Relaxed surfaces of CsAl3Ge3O11 (P21)

Miller indices refer to the conventional cell with roughly a = 5.3 Å, b = 9.4 Å, c = 11.3 Å, beta = 101.0°. A slab's termination, or an adsorbate's site, needn't be the most stable one. Unless it was free, the lattice is the bulk crystal's, which may come from another functional.

A (010) slab (12 Al, 4 Cs, 12 Ge and 44 O atoms), relaxed in r2SCAN with the first 40 atoms held:
72
Lattice="5.4436 0 0 2.44 11.2716 0 0 0 34.7311" pbc="T T F"
Cs 4.089 0.01 12.769
O 2.062 2.422 12.777
O 5.294 5.706 12.778
O 3.042 8.768 12.773
Al 1.565 2.765 14.417
Ge 3.575 8.393 14.38
Al 5.352 5.565 14.471
O 5.483 1.973 14.734
O 5.109 9.196 14.687
O 1.396 4.462 14.809
O 3.745 6.733 14.85
O 4.128 4.456 15.297
O 6.469 6.763 15.341
O 2.386 9.218 15.391
O 2.751 2 15.463
Ge 4.284 2.753 15.702
Al 2.563 5.554 15.667
Ge 6.29 8.438 15.775
O 4.842 2.504 17.361
O 2.59 5.566 17.366
O 5.821 8.849 17.365
Cs 3.794 11.262 17.357
Ge 4.309 2.879 18.968
Al 6.318 8.506 19.005
Al 2.531 5.707 19.059
O 2.775 2.075 19.275
O 2.401 9.298 19.322
O 4.139 4.538 19.438
O 6.488 6.809 19.397
O 1.414 4.509 19.929
O 3.755 6.816 19.885
O 5.498 2.053 19.98
O 5.133 9.272 20.051
Al 5.321 5.718 20.255
Ge 3.6 8.518 20.29
Ge 1.594 2.834 20.363
Cs 4.089 0.01 21.945
O 3.042 8.768 21.949
O 2.062 2.422 21.953
O 5.294 5.706 21.954
O 3.357 4.189 8.798
Ge 3.973 2.939 9.92
O 6.582 6.449 10.12
O 2.492 9.014 10.118
O 2.668 1.776 10.186
Al 2.643 5.229 10.155
Al 6.491 8.145 10.202
O 5.344 1.898 10.439
O 3.833 6.602 10.6
O 1.231 4.222 10.744
O 5.213 9.007 10.891
Al 5.301 5.407 11.146
Ge 1.408 2.519 11.169
O 3.923 4.207 11.17
Ge 3.67 8.283 11.167
Ge 3.698 8.483 23.545
Al 1.451 2.705 23.576
O 5.279 2.108 23.714
Al 5.324 5.571 23.671
O 5.328 9.068 23.657
O 1.344 4.445 23.868
O 3.806 6.769 23.93
Al 2.574 5.57 24.368
O 2.627 2.015 24.635
O 4.036 4.509 24.576
O 6.584 6.712 24.601
O 2.524 9.217 24.598
Ge 4.21 2.67 25.004
Ge 6.378 8.49 25.041
O 4.788 2.334 26.548
O 5.771 8.954 26.509
Cs 1.474 0.147 26.818

A (012) slab (18 Al, 6 Cs, 18 Ge and 66 O atoms), relaxed in r2SCAN with the first 77 atoms held:
108
Lattice="5.4436 0 0 2.44 21.5372 0 0 0 35.3034" pbc="T T F"
O 4.139 19.781 12.624
O 3.381 6.552 12.668
O 2.854 0.998 12.946
O 6.858 20.184 12.906
Cs 4.089 11.728 12.992
O 1.305 3.302 13.155
O 5.404 8.455 13.309
O 4.842 16.946 13.27
O 4.029 3.736 13.387
O 2.693 9.062 13.713
Al 3.878 7.77 13.819
Ge 4.309 18.512 13.792
Al 2.912 2.367 13.952
Ge 1.16 8.872 14.481
Al 5.567 3.381 14.587
O 2.775 18.353 14.637
Ge 7.038 19.677 14.561
O 5.498 18.942 15.025
O 4.399 2.078 15.069
O 6.045 10.416 15.136
O 1.688 2.491 15.329
Cs 6.798 15.627 15.41
O 5.593 4.835 15.466
O 4.048 7.216 15.47
O 1.315 7.636 15.72
O 7.506 20.816 15.743
O 2.669 12.271 15.773
O 5.39 12.883 16.123
Al 5.535 6.351 16.232
Al 4.569 0.856 16.309
Ge 6.578 11.589 16.297
Al 2.881 7.376 16.849
Ge 1.844 1.945 16.992
Ge 3.85 12.801 16.989
O 3.043 0.712 17.15
O 1.699 6.063 17.426
O 0.311 1.347 17.509
O 3.381 14.371 17.47
O 4.418 6.466 17.708
O 2.854 8.818 17.748
Cs 4.089 19.547 17.795
O 1.305 11.121 17.957
O 2.402 3.228 18.073
O 5.404 16.274 18.112
O 4.029 11.555 18.189
O 2.693 16.881 18.516
Ge 1.869 4.794 18.595
Al 3.878 15.59 18.621
Al 2.912 10.186 18.754
Ge 6.603 16.691 19.283
O 5.778 4.635 19.44
Ge 4.598 5.959 19.363
Al 5.567 11.2 19.389
O 3.058 5.223 19.827
O 4.399 9.898 19.871
O 6.045 18.235 19.939
O 1.688 10.31 20.132
Cs 4.358 1.909 20.212
O 5.593 12.654 20.269
O 4.048 15.036 20.272
O 5.066 7.098 20.546
O 6.759 15.455 20.522
O 2.669 20.09 20.576
O 5.39 20.702 20.925
Al 5.535 14.17 21.034
Al 4.569 8.675 21.112
Ge 6.578 19.408 21.099
Al 2.881 15.195 21.651
Ge 1.844 9.764 21.794
Ge 3.85 20.621 21.791
O 3.043 8.531 21.953
O 1.699 13.882 22.229
O 0.941 0.653 22.272
O 5.754 9.166 22.311
O 4.418 14.285 22.511
O 2.854 16.637 22.551
O 6.748 18.94 22.759
O 0.195 0.568 8.466
O 3.006 0.557 8.618
Cs 4.167 3.328 8.569
Al 6.822 21.221 9.316
Ge 1.545 0.842 9.492
O 7.403 19.667 9.963
O 1.221 2.496 10.112
O 4.075 21.277 10.848
O 4.371 0.159 11.027
O 2.709 4.481 10.972
O 5.349 4.786 11.158
Ge 1.237 3.67 11.446
Al 2.632 20.352 11.485
Al 5.44 21.117 12.085
Ge 3.892 4.996 12.178
O 2.377 11.046 22.903
O 4.071 19.283 23.034
Ge 1.849 12.621 23.413
Al 2.823 17.981 23.577
Al 5.47 18.535 23.931
O 5.739 12.427 24.212
Ge 4.572 13.762 24.176
O 3.044 13.02 24.638
Cs 4.334 9.684 24.692
O 4.228 17.625 24.751
O 6.939 18.103 24.929
O 5.034 14.949 25.31
Al 4.392 16.38 26.02
O 2.806 16.238 26.723
Ge 7.086 17.504 26.678
O 5.514 17.042 27.186

A (032) slab (24 Al, 8 Cs, 24 Ge and 88 O atoms), relaxed in r2SCAN with the first 67 atoms held:
144
Lattice="5.4436 0 0 1.8763 38.4739 0 0 0 30.0372" pbc="T T F"
O 3.755 11.57 12.558
O 5.39 1.631 12.839
O 2.479 19.14 13.028
O 4.139 9.355 13.251
Al 5.321 10.781 13.406
O 3.042 14.27 13.44
Ge 3.85 1.129 13.548
Ge 1.28 20.288 13.507
O 3.181 37.663 13.548
Cs 1.355 4.365 13.591
Ge 4.309 7.672 13.63
O 5.03 23.554 13.628
O 4.841 27.767 13.567
O 1.414 9.564 13.697
O 5.191 19.511 13.656
Al 3.315 26.92 13.666
O 6.942 32.885 13.782
Al 4.788 36.455 13.772
O 5.906 37.923 13.966
O 2.129 28.091 14.22
O 2.775 7.113 14.283
O 6.276 35.648 14.595
O 3.381 2.249 14.749
O 3.484 25.615 14.82
Ge 6.04 27.543 14.79
Al 1.999 37.016 14.828
O 5.498 7.429 14.912
Ge 1.594 8.298 14.877
O 5.294 11.581 14.905
O 5.109 15.56 14.918
Cs 3.525 30.761 14.926
Ge 3.575 14.708 15.032
Al 4.971 24.485 15.048
O 3.565 35.875 15.028
O 1.838 20.86 15.084
Al 6.445 33.969 15.06
O 6.195 25.854 15.246
O 2.386 15.915 15.527
O 4.919 33.424 15.717
O 6.579 23.639 15.939
Al 2.317 25.065 16.094
O 5.482 28.554 16.129
O 3.745 13.473 16.236
Ge 0.846 15.412 16.236
Ge 3.72 34.571 16.195
O 5.404 3.577 16.255
Cs 3.794 18.649 16.279
Ge 1.305 21.956 16.318
O 2.187 33.795 16.344
O 2.026 37.837 16.316
Al 3.878 2.73 16.354
O 3.854 23.847 16.385
O 2.062 8.695 16.471
Al 5.352 12.265 16.46
O 1.026 13.733 16.654
O 2.693 3.901 16.908
O 5.215 21.397 16.971
O 1.396 11.457 17.284
O 5.821 16.532 17.437
O 4.048 1.425 17.508
Ge 1.16 3.353 17.478
Al 2.563 12.826 17.517
Cs 4.089 6.571 17.614
O 2.494 21.713 17.6
Ge 4.034 22.582 17.565
O 2.29 25.865 17.594
O 2.105 29.843 17.607
O 6.704 34.868 8.262
O 7.216 37.696 8.331
O 4.58 37.518 8.359
Al 5.988 36.454 8.561
Ge 3.148 37.368 9.309
Cs 3.947 1.59 9.39
O 2.465 25.506 9.449
O 1.653 22.751 9.513
O 5.222 25.518 9.676
Cs 6.535 29.191 9.692
O 3.999 30.633 9.683
Ge 6.592 24.426 9.857
Al 1.838 34.591 9.928
O 3.177 35.83 10.126
O 5.895 35.963 10.256
O 3.362 33.51 10.444
O 1 0.148 10.597
Ge 3.744 25.407 10.657
O 1.751 10.705 10.775
O 2.339 13.576 10.92
Ge 3.603 31.761 10.864
O 6.105 33.646 10.948
Al 4.612 34.873 10.91
Al 1.091 12.334 11.112
O 3.86 23.675 11.089
O 5.131 13.483 11.162
Al 2.398 22.552 11.183
O 1.177 23.93 11.591
O 2.039 31.282 11.605
O 3.816 21.46 11.816
Ge 3.633 13.23 12.008
O 3.249 26.37 11.965
Cs 0.974 15.933 12.15
Al 5.179 22.913 12.109
O 2.685 1.321 12.246
O 1.125 21.519 12.228
Ge 6.324 32.444 12.232
Ge 1.161 0.433 12.319
O 4.714 31.744 12.292
O 4.759 6.565 12.413
Al 2.393 10.446 12.435
O 4.491 35.375 12.516
Al 3.896 20.032 12.704
O 1.139 11.825 12.781
Ge 5.989 29.114 17.667
Al 0.049 0.231 17.777
Al 1.529 9.746 17.751
O 4.226 35.131 17.801
O 1.358 1.569 17.909
O 4.089 11.982 18.024
O 5.346 9.375 18.271
O 4.787 30.22 18.254
Al 2.8 0.55 18.36
O 3.421 37.81 18.653
O 0.623 4.266 18.824
O 6.13 27.757 18.81
Ge 3.223 29.84 19.033
O 6.095 38.087 19.02
O 2.678 9.678 19.059
Ge 4.236 10.435 19.107
O 4.468 23.082 19.134
Al 2.22 26.617 19.113
Ge 3.599 36.104 19.101
Cs 6.192 32.935 19.196
O 3.442 28.026 19.389
O 1.993 35.639 19.579
Al 4.856 26.927 19.71
O 3.637 25.702 19.952
O 2.738 30.837 20.256
O 4.803 35.951 20.348
Al 3.793 23.998 20.428
O 6.344 26.061 20.397
Ge 6.338 36.854 20.359
O 2.21 23.518 20.975
Ge 6.465 24.622 21.509
O 4.905 23.996 21.786
O 6.922 37.525 21.766

A (032) slab (24 Al, 8 Cs, 24 Ge and 88 O atoms), relaxed in r2SCAN with the first 72 atoms held:
144
Lattice="5.4436 0 0 1.8763 38.4739 0 0 0 30.1636" pbc="T T F"
Ge 3.575 14.708 12.47
O 1.838 20.86 12.522
Al 4.971 24.485 12.486
Al 6.445 33.969 12.498
O 3.565 35.875 12.466
O 6.195 25.854 12.684
O 2.386 15.915 12.965
O 4.919 33.424 13.155
O 6.579 23.639 13.377
Al 2.317 25.065 13.532
O 5.482 28.554 13.567
Ge 3.72 34.571 13.633
O 5.404 3.577 13.693
O 3.745 13.473 13.675
Ge 0.846 15.412 13.674
Cs 3.794 18.649 13.717
Al 3.878 2.73 13.792
Ge 1.305 21.956 13.756
O 3.854 23.847 13.823
O 2.187 33.795 13.782
O 2.026 37.837 13.754
O 2.062 8.695 13.909
Al 5.352 12.265 13.898
O 1.026 13.733 14.092
O 2.693 3.901 14.346
O 5.215 21.397 14.409
O 1.396 11.457 14.722
O 4.048 1.425 14.946
Ge 1.16 3.353 14.916
O 5.821 16.532 14.875
Al 2.563 12.826 14.955
O 2.494 21.713 15.038
Ge 4.034 22.582 15.004
O 2.29 25.865 15.032
O 2.105 29.843 15.045
Cs 4.089 6.571 15.052
Al 0.092 0.294 15.175
Al 1.565 9.779 15.187
O 4.128 11.684 15.154
Ge 6.015 28.991 15.158
O 4.278 35.143 15.21
O 1.315 1.664 15.372
O 4.826 30.199 15.653
O 5.483 9.234 15.843
O 3.575 37.922 16.066
Al 2.881 0.875 16.221
O 0.602 4.364 16.255
Ge 4.284 10.381 16.322
O 2.59 13.647 16.443
O 2.401 17.861 16.381
O 6.185 27.757 16.363
Ge 3.286 29.696 16.363
Cs 6.234 32.932 16.406
Ge 3.745 36.24 16.444
O 2.751 9.605 16.471
Al 0.875 17.013 16.481
O 6.294 38.131 16.511
O 4.502 22.979 16.597
Al 2.348 26.549 16.587
O 3.466 28.017 16.781
O 5.133 18.185 17.034
O 2.211 35.68 17.097
O 3.836 25.741 17.41
O 1.044 15.709 17.635
Ge 3.6 17.637 17.604
Al 5.003 27.109 17.643
O 2.818 30.816 17.564
O 2.854 1.675 17.72
O 2.669 5.653 17.733
Cs 1.085 20.854 17.741
O 4.934 35.997 17.727
Ge 6.474 36.866 17.692
O 2.678 38.2 8.184
O 1.809 10.649 8.408
O 5.127 13.301 8.522
O 2.318 13.475 8.49
Al 1.089 12.228 8.71
Ge 3.692 13.139 9.466
Cs 0.921 15.845 9.458
Ge 1.358 0.296 9.673
O 2.886 1.203 9.658
O 4.643 6.372 9.924
Al 2.385 10.355 10.068
Cs 1.495 4.495 10.266
O 3.724 11.597 10.273
O 0.998 11.735 10.404
O 0.243 1.478 10.462
O 3.904 9.274 10.604
O 3.416 14.4 10.756
Ge 4.06 1.024 10.937
O 4.261 24.88 10.89
O 5.812 34.626 10.896
O 3.496 37.479 10.913
Ge 4.153 7.526 11.04
O 4.834 27.799 11.017
O 1.205 9.418 11.091
Al 5.16 10.644 11.06
Al 3.593 26.571 11.23
O 6.165 37.73 11.223
O 2.187 27.732 11.31
Al 5.04 36.293 11.436
O 2.586 7.04 11.77
Ge 6.113 27.509 12.138
Cs 3.499 30.328 12.206
Al 2.161 37.065 12.231
O 3.514 2.002 12.25
Ge 1.432 8.217 12.37
O 5.103 15.607 12.399
O 5.253 7.554 12.485
O 5.041 11.176 12.659
O 6.332 35.806 12.711
O 3.608 25.997 12.851
Ge 1.089 4.933 17.799
O 4.779 10.936 17.937
Al 2.486 14.476 17.914
Al 3.969 24.036 17.886
O 3.804 15.836 18.009
O 6.523 26.242 18.137
O 5.327 6.015 18.418
O 2.344 23.628 18.389
Al 5.247 14.784 18.459
O 3.976 13.608 18.783
O 1.086 3.556 18.997
O 1.207 13.861 19.112
Al 2.532 2.414 19.195
Ge 3.755 5.627 19.172
O 5.142 23.904 19.161
Cs 1.336 8.779 19.268
Ge 4.163 11.898 19.253
Ge 1.249 24.709 19.267
O 6.888 37.56 19.307
O 3.836 3.777 19.421
Al 5.147 2.611 19.675
O 2.558 11.444 19.735
O 1.073 1.449 20.046
O 3.814 1.515 20.221
O 3.254 6.56 20.434
O 5.377 11.755 20.486
Ge 1.466 12.676 20.526
Ge 2.763 38.216 20.518
O 4.25 37.426 20.588
Al 5.723 38.283 20.597
O 7.021 38.089 21.752
O 2.038 13.442 21.868

A (121) slab (24 Al, 8 Cs, 24 Ge and 88 O atoms), relaxed in r2SCAN with the first 90 atoms held:
144
Lattice="13.755 0 0 -6.2399 12.7982 0 0 0 32.6446" pbc="T T F"
O 2.688 7.987 12.548
Ge 4.279 3.847 12.597
O 1.424 5.283 12.747
O 4.224 5.605 12.844
Al -3.233 12.237 12.773
O 9.154 5.581 12.887
Cs 8.283 2.157 13.127
Ge 7.631 10.689 13.053
O -1.622 11.389 13.086
O -1.783 5.747 13.165
Ge 2.687 6.38 13.201
O -1.65 8.583 13.168
O 1.18 11.464 13.401
O 6.109 11.532 13.369
Al -0.22 4.901 13.526
O -4.854 11.772 13.544
Ge 12.343 0.468 13.702
O 7.562 9.118 13.717
O 4.348 3.139 14.149
Ge -0.316 11.867 14.159
O 3.058 0.486 14.336
Al -1.732 7.28 14.256
O 5.876 0.76 14.509
O 10.806 0.803 14.487
Ge 9.106 5.884 14.587
O -0.195 3.672 14.699
O -0.11 6.496 14.699
Cs 3.627 10.112 14.727
O -0.149 0.891 14.811
Al 4.352 1.542 14.86
O 2.681 6.664 14.943
O 7.61 6.63 15.011
O -3.342 6.943 15.095
Al 1.495 0.102 15.171
O 9.222 4.276 15.312
Al 7.558 8.363 15.293
O -0.432 11.096 15.746
Ge 1.159 6.957 15.795
O -1.696 8.393 15.945
Al -0.113 2.548 15.971
O 1.104 8.714 16.042
O 6.034 8.691 16.085
Ge 10.751 1.001 16.251
O 1.498 1.7 16.284
Cs 5.164 5.267 16.326
O 8.852 8.856 16.363
Ge -0.433 9.49 16.399
O -4.77 11.692 16.366
O 4.3 1.776 16.6
O 9.229 1.844 16.568
O 12.021 2.084 16.743
Al -3.34 8.011 16.724
Ge 9.223 3.578 16.9
O 4.442 12.227 16.915
O 1.228 6.249 17.347
Ge 2.804 2.179 17.358
O -0.061 3.596 17.534
Al -4.852 10.389 17.454
O 2.756 3.869 17.708
O 7.686 3.913 17.685
Ge 5.986 8.993 17.785
Cs 6.747 0.423 17.925
O 10.44 6.782 17.898
O -3.23 9.605 17.897
O 10.486 4.001 18.01
Al 1.232 4.652 18.058
O -0.439 9.773 18.142
O 4.49 9.74 18.209
O 7.293 10.052 18.294
Al 12.13 3.212 18.369
O 6.102 7.385 18.511
Al 4.438 11.472 18.491
O 2.688 1.408 18.944
Ge -1.961 10.066 18.993
O -4.816 11.502 19.143
Al 10.522 5.658 19.17
O -2.016 11.824 19.24
O 2.914 11.8 19.283
Ge 7.631 4.11 19.449
O -1.622 4.809 19.483
Cs 2.044 8.376 19.524
O 12.105 2.004 19.565
O 5.732 11.966 19.561
Ge -3.553 12.599 19.598
O 1.18 4.885 19.798
O 6.109 4.953 19.766
O 8.901 5.193 19.941
Al 7.295 11.121 19.922
O 7.562 2.539 20.113
Ge 6.104 6.687 20.099
O 0.627 1.343 7.842
Ge 1.83 0.521 8.807
O 3.39 1.261 8.935
O -4.627 11.552 9.004
Al 0.297 2.543 9.158
O 0.987 4.063 9.587
Cs 5.597 12.209 9.617
O 12.385 2.387 9.671
O -4.263 8.801 9.855
O 1.237 1.419 10.308
Ge -4.548 10.484 10.393
Ge -2.803 8.04 10.46
O -1.494 9.113 10.523
Al 3.047 1.798 10.631
O -2.986 6.386 10.632
O 7.674 10.567 11.246
Ge 12.162 2.771 11.346
Al 1.3 4.191 11.271
Cs 6.603 6.347 11.379
O 2.834 3.34 11.532
O 3.497 0.555 11.627
O 5.605 3.548 11.586
O 10.705 3.635 11.625
O -3.361 10.662 11.653
O -0.276 3.751 11.995
O 12.196 1.176 12.109
Al 10.676 5.313 12.078
Al -1.714 9.914 12.147
Al 12.059 0.609 20.511
Ge -0.303 5.293 20.548
O -1.898 9.335 20.534
O -3.137 6.769 20.667
O 7.474 12.749 20.886
O -0.34 6.94 20.994
O 7.526 7.234 21.069
O 5.086 7.639 21.159
Al 9.052 6.393 21.324
Al -1.824 7.796 21.309
O 7.299 10.006 21.287
O 2.654 0.083 21.371
Cs 5.053 2.225 21.377
Al 6.437 8.524 21.92
Ge -0.72 2.566 21.993
O -0.663 4.263 22.008
O 11.786 1.412 22.116
Ge 1.097 0.211 22.186
O 0.813 1.939 22.551
O -2.03 7.854 23.049
O 9.185 6.49 23.053
Al 7.902 10.191 23.099
O -4.303 9.44 23.389
O -5.519 11.887 23.416
O 6.659 9.056 23.521
Ge -3.65 7.873 23.62

A (13-1) slab (24 Al, 8 Cs, 24 Ge and 88 O atoms), relaxed in r2SCAN with the first 60 atoms held:
144
Lattice="11.6649 0 0 4.2051 18.2541 0 0 0 26.966" pbc="T T F"
O 10.492 4.603 11.527
Ge 5.131 7.931 11.628
Ge 7.164 17.139 11.591
Ge 5.877 10.901 11.742
Al 3.671 1.799 11.799
O 5.354 1.366 12
Al 8.36 8.777 11.995
O 7.525 10.438 12.016
Al 10.313 17.971 12.033
O 10.374 1.819 12.123
Cs 1.76 5.68 12.149
O 4.774 9.584 12.145
O 12.572 10.888 12.143
O 2.626 0.454 12.226
Cs 3.847 14.822 12.157
O 7.672 0.895 12.342
Al 6.802 2.533 12.287
O 9.824 10.026 12.294
Al 9.067 11.711 12.317
Ge 11.509 9.574 12.499
Ge 9.337 0.454 12.588
Ge 9.993 3.433 12.706
Al 12.199 12.499 12.713
O 4.613 6.832 12.828
O 6.779 15.894 12.786
O 3.298 3.091 12.916
O 5.496 12.207 12.856
O 8.345 3.425 13.245
O 10.516 12.538 13.189
O 8.355 7.948 13.478
O 10.318 17.092 13.488
O 6.046 3.386 13.74
O 8.198 12.473 13.767
O 11.096 3.735 14.051
O 13.244 12.793 14.094
O 14.06 18.209 14.136
Ge 4.361 3.432 14.235
O 11.894 9.151 14.172
Ge 6.533 12.478 14.272
Al 5.072 6.346 14.443
Ge 7.279 15.448 14.386
O 6.756 5.913 14.644
Al 9.762 13.325 14.639
Al 7.51 4.264 14.677
O 8.926 14.985 14.66
Cs 1.044 1.115 14.801
O 11.776 6.366 14.767
Cs 3.161 10.227 14.793
O 6.175 14.131 14.789
O 13.974 15.435 14.787
O 4.027 5.001 14.87
Al 8.204 7.08 14.931
O 11.226 14.573 14.938
O 9.074 5.443 14.986
Al 10.469 16.258 14.961
Ge 12.911 14.121 15.143
Ge 10.739 5.002 15.232
O 3.976 2.187 15.43
Ge 11.395 7.981 15.351
Al 13.601 17.046 15.357
O 8.363 12.743 8.346
O 5.905 3.566 8.394
O 8.548 16.319 8.494
Cs 11.746 0.926 8.691
O 10.513 3.417 8.832
Ge 4.51 6.489 8.824
O 11.284 9.149 8.919
Cs 13.87 10.14 8.852
O 12.95 12.733 8.896
O 9.012 0.172 8.956
O 6.427 6.189 9.2
O 6.162 14.069 9.285
Al 7.208 15.517 9.315
Al 7.041 4.481 9.37
O 11.19 6.276 9.503
Ge 7.063 12.612 9.499
O 10.775 14.547 9.469
Al 9.379 13.515 9.595
O 13.379 15.55 9.563
Ge 4.773 3.496 9.726
Ge 10.35 4.795 9.739
O 8.559 5.288 9.782
Ge 12.494 14.05 9.833
O 4.031 5.053 9.938
Al 9.67 16.166 9.87
Al 10.865 7.908 10.024
O 5.885 11.412 10.047
Ge 12.863 17.171 10.006
O 3.624 2.299 10.122
Al 7.781 6.91 10.078
O 4.243 7.758 10.153
O 6.228 16.679 10.217
O 8.489 14.831 10.397
O 9.105 7.983 10.483
O 11.125 17.1 10.542
O 8.66 12.371 10.765
O 6.441 3.599 10.862
O 8.863 17.229 11.177
O 6.848 7.864 11.266
O 11.758 8.163 11.541
O 13.808 17.346 11.547
O 12.541 13.749 11.564
O 6.016 11.353 15.426
O 7.056 16.843 15.459
O 4.698 7.407 15.822
O 11.92 17.152 15.793
O 9.71 7.86 15.883
O 7.365 8.335 15.943
O 10.17 12.315 16.092
O 7.806 3.43 16.211
O 9.644 16.895 16.597
O 12.417 8.193 16.74
O 14.556 17.4 16.826
O 10.693 4.376 16.854
Ge 5.872 8.162 16.86
O 12.87 13.701 16.873
Ge 4.548 1.811 17.016
O 6.285 1.276 17.078
Al 8.707 8.854 17.106
O 12.621 10.914 17.062
Ge 7.862 16.996 17.064
Al 11.034 17.863 17.12
Al 6.267 11.108 17.171
Ge 11.754 12.395 17.219
O 7.988 10.603 17.281
Al 9.298 3.438 17.399
O 5.288 9.661 17.439
O 3.536 0.512 17.533
O 10.181 1.863 17.507
Cs 2.626 5.897 17.479
Al 9.512 11.365 17.567
Ge 9.538 0.333 17.729
Al 6.8 2.997 17.665
O 10.211 9.715 17.683
O 5.048 3.289 17.822
Ge 12.071 9.425 18.122
O 5.979 12.473 18.125
O 6.676 7.183 18.179
Cs 4.75 14.805 18.312
O 7.305 16.02 18.27
O 7.95 7.842 18.433
O 12.263 18.074 18.397
O 10.625 12.34 18.55
O 8.137 3.304 18.68

A (12-1) slab (18 Al, 6 Cs, 18 Ge and 66 O atoms), relaxed in r2SCAN with the first 42 atoms held:
108
Lattice="11.6649 0 0 2.8034 13.9597 0 0 0 27.9455" pbc="T T F"
O 11.096 2.683 12.019
Ge 4.361 2.351 12.142
O 8.355 6.929 12.255
Cs 3.847 13.928 12.26
Al 12.199 11.541 12.365
O 5.496 11.228 12.45
Al 7.51 3.084 12.734
O 10.516 11.49 12.84
Al 5.072 5.173 12.898
O 6.756 4.709 13.014
O 3.976 0.902 13.08
O 4.027 3.771 13.063
O 11.776 5.131 13.22
O 11.894 7.978 13.163
O 9.074 4.182 13.261
Ge 10.739 3.703 13.419
O 8.198 11.317 13.396
Al 8.204 5.801 13.517
O 13.244 11.569 13.777
Ge 6.533 11.226 13.892
O 7.515 1.945 13.996
Cs 3.161 8.917 13.977
Ge 11.395 6.606 14.099
O 4.7 6.229 14.241
Al 9.762 11.988 14.413
Ge 4.475 0.161 14.567
O 9.747 6.495 14.626
O 6.175 12.751 14.713
O 8.926 13.614 14.748
O 11.257 2.919 14.844
O 6.015 9.92 14.862
O 11.226 13.157 14.943
O 11.17 0.072 14.958
O 7.447 6.364 15.105
Ge 12.911 12.674 15.058
Al 7.666 0.847 15.285
O 12.498 6.647 15.477
Ge 5.762 6.315 15.6
Cs 2.445 3.932 15.717
O 9.757 10.892 15.712
Al 10.798 1.546 15.823
O 4.094 1.232 15.908
O 8.098 12.389 8.106
O 2.981 0.27 8.492
O 5.558 2.115 8.946
Ge 6.611 12.76 8.924
Al 4.096 1.308 9.429
Al 9.066 12.887 9.521
O 10.349 4.244 9.565
O 5.715 11.41 9.629
O 7.509 0.296 9.722
O 10.366 1.221 9.77
O 7.343 7.498 9.865
Cs 1.513 5.138 9.995
Al 6.765 1.926 10.11
O 7.601 13.728 10.214
O 11.963 7.473 10.286
O 9.565 11.619 10.44
Ge 10.23 2.887 10.472
Ge 9.071 0.391 10.575
O 3.364 2.218 10.728
Ge 5.935 7.334 10.804
O 5.071 8.856 10.92
O 8.417 2.283 11.045
Ge 6.013 10.371 11.02
Al 8.513 8.158 11.107
O 4.968 6.045 11.316
O 7.638 9.783 11.291
Ge 11.704 8.608 11.476
O 9.937 9.099 11.481
O 12.586 10.113 11.477
O 12.452 13.134 11.562
O 6.087 2.414 11.671
Al 9.212 10.763 11.879
Al 8.916 7.18 16.122
O 9.099 1.602 16.232
O 5.373 4.752 16.33
O 10.477 8.17 16.337
O 5.484 7.709 16.532
Al 6.404 9.275 16.551
O 13.094 11.884 16.599
O 8.16 8.744 16.652
Ge 12.086 7.717 16.865
O 13.216 9.019 16.851
Al 9.757 9.722 16.88
O 6.792 1.199 16.952
O 11.725 1.686 17.326
Ge 5.004 1.136 17.488
O 9.132 6.028 17.474
Al 8.184 2.038 17.672
O 5.821 10.207 17.802
Ge 12.693 10.567 17.793
O 7.623 3.68 17.895
Ge 5.868 4.18 17.898
O 10.991 10.173 18.051
Cs 4.591 12.588 18.141
O 4.848 2.819 18.191
O 11.877 6.815 18.327
Ge 10.878 2.639 18.453
O 11.476 4.199 18.537
O 7.307 13.908 18.506
Al 10.555 5.755 18.682
Al 8.073 5.3 18.761
O 6.318 5.515 18.929
O 9.393 1.987 18.971
O 13.759 10.777 19.062
Cs 4.045 8.666 19.291
O 9.357 5.388 19.882
